Relaxed structures: Fm-3m Pd(111) on P63/mmc MoS2(0001)

4 cells of Pd(111) on 3 of MoS2(0001), with [1-10] along [1-100]; the film is strained by −0.2% and −0.2% in the plane and +0.4% along its normal. The learned potential PET-MAD placed the film on the substrate, for up to three pairs of terminations. DFT then relaxed up to 6 Å on each side of the interface, with the rest of the substrate held and the rest of the film rigid, and the same atoms of each slab alone.

The interface (Mo12Pd24S24), relaxed in r2SCAN+rVV10:
60
Lattice="0 5.4989 0 -4.7622 -2.7494 0 0 0 50.4" pbc="T T F"
S -3.176 -1.832 7.682
S -1.589 0.918 7.682
S -0.001 3.667 7.682
Mo -1.59 -0.916 9.238
Mo -3.177 1.833 9.238
Mo -0.002 1.833 9.238
S -3.177 -1.831 10.793
S -1.589 0.918 10.793
S -0.002 3.668 10.793
S -1.587 -0.916 13.843
S -3.175 1.833 13.843
S 0 1.833 13.843
Mo -3.175 -1.833 15.399
Mo -1.587 0.916 15.399
Mo 0 3.666 15.399
S -1.587 -0.916 16.954
S -3.175 1.833 16.954
S 0 1.833 16.954
S -3.175 -1.833 20.044
S -1.587 0.916 20.044
S 0 3.666 20.044
Mo -1.587 -0.916 21.6
Mo -3.175 1.833 21.6
Mo 0 1.833 21.6
S -3.175 -1.833 23.156
S -1.587 0.916 23.156
S 0 3.666 23.156
S -3.181 1.828 26.173
S 0 1.819 26.173
S -1.598 4.567 26.173
Mo -1.593 0.904 27.719
Mo -3.18 3.654 27.731
Mo -0.006 3.654 27.722
S -3.179 1.79 29.3
S -0.032 1.835 29.297
S -1.566 4.585 29.3
Pd -3.172 0.935 31.526
Pd -0.752 2.244 31.527
Pd -0.825 4.996 31.526
Pd -3.168 3.642 31.561
Pd -2.401 -0.476 33.806
Pd -0.004 0.861 33.803
Pd -2.36 2.27 33.806
Pd -0.001 3.632 33.813
Pd -1.583 0.894 36.043
Pd -3.967 -0.484 36.052
Pd -3.962 2.267 36.053
Pd -1.584 3.647 36.055
Pd -3.163 0.906 38.296
Pd -0.782 2.281 38.296
Pd -3.163 3.656 38.296
Pd -0.782 5.03 38.296
Pd -4.75 -1.845 40.53
Pd -2.369 -0.47 40.53
Pd -4.75 0.904 40.53
Pd -2.369 2.279 40.53
Pd -3.955 -0.468 42.791
Pd -1.574 0.907 42.791
Pd -3.955 2.282 42.791
Pd -1.574 3.656 42.791

The strained slab of Fm-3m Pd(111) alone (Pd24), relaxed in r2SCAN+rVV10:
24
Lattice="0 5.4989 0 -4.7622 -2.7494 0 0 0 25.6" pbc="T T F"
Pd -3.18 0.891 7.192
Pd -0.798 2.263 7.191
Pd -3.18 3.638 7.191
Pd -0.801 5.012 7.192
Pd -2.389 -0.486 9.453
Pd -0.005 0.886 9.453
Pd -2.386 2.263 9.453
Pd -0.007 3.636 9.455
Pd -3.976 -0.487 11.682
Pd -1.595 0.888 11.682
Pd -3.976 2.261 11.682
Pd -1.595 3.637 11.682
Pd -3.184 0.888 13.914
Pd -0.803 2.262 13.914
Pd -3.184 3.637 13.914
Pd -0.803 5.012 13.914
Pd -2.39 -0.489 16.147
Pd -0.009 0.886 16.147
Pd -2.39 2.26 16.147
Pd -0.009 3.635 16.147
Pd -3.976 -0.486 18.409
Pd -1.595 0.888 18.409
Pd -3.976 2.263 18.409
Pd -1.595 3.638 18.409
